La2AgAuSi2 (C2/m)

This crystal was built from LaAuSi (P63/mmc; itself a constructed crystal) by replacing 50% of the Au by Ag in an ordered pattern.

Structure relaxed by r2SCAN in our DFT code. Relaxed separately: the hybrid HSE06 (our DFT code), PBEsol (our DFT code) and the machine-learned potential PET-OMAD-S.

Computing times, on virtual CPUs of a shared AMD EPYC server
Method | k-points | One run
r2SCAN (our DFT code) | 7×7×7 | 2.4 min on 2 CPUs
PBEsol (our DFT code) | 7×7×7 | 2.7 min on 1 CPU
MS1 (VASP) | 7×7×7 | not given
r2SCAN+D3(BJ)+SOC (our DFT code) | 7×7×7 | 3 min on 6 CPUs
HSE06 (our DFT code) | 7×7×7 | 2.5 min on 16 CPUs
HISS (our DFT code) | 7×7×7 | 83 s on 16 CPUs
PET-OMAD-S | n/a | under 1 s on 1 CPU
One run is the wall time to compute the 12-atom cell from scratch, at fixed geometry with those k-points, plus any analysis of its bands, orbitals and charges, which differs between methods.

HSE06 tends to make a metal's bands too wide and its moments too large, so a GGA is often nearer to measurement. The density of states is a broadened average over interpolated bands, and can be 20% or more from the value at the Fermi level itself.

The crystal is monoclinic (C2/m). Its primitive cell in POSCAR format:
La2AgAuSi2
1.0
-4.4223 0 0
0 7.6569 -0.0041
2.2112 -3.824 -8.3333
Si La Ag Au
4 4 2 2
Direct
0.6282 0.9641 0.2563
0.1218 0.453 0.2437
0.3718 0.0359 0.7437
0.8782 0.547 0.7563
0 0 0
0.5 0.5 0
0.7501 0.7473 0.5003
0.2499 0.2527 0.4997
0.8745 0.2079 0.749
0.1255 0.7921 0.251
0.3754 0.7081 0.7507
0.6246 0.2919 0.2493

Property | r2SCAN | HSE06 | PBEsol | PET-OMAD-S
Formation energy (eV/atom) | −0.781 | −0.773 | −0.731 | −0.745
Volume per atom (Å³) | 23.52 | 23.41 | 22.64 | 22.41
Bulk modulus (GPa) | 87 | n/a | 90 | 84
Density of states within 0.4 eV of E_F (states/eV per atom) | 0.46 | 0.38 | 0.55 | n/a
Shear modulus (GPa) | 44 | n/a | 44 | 38
Debye temperature from elasticity (K) | 282 | n/a | 278 | 258

It has no band gap in r2SCAN. It has none in HSE06 or HISS either.

At 0 K, PBEsol finds it unstable, with imaginary vibration at the zone centre (down to 53i cm⁻¹).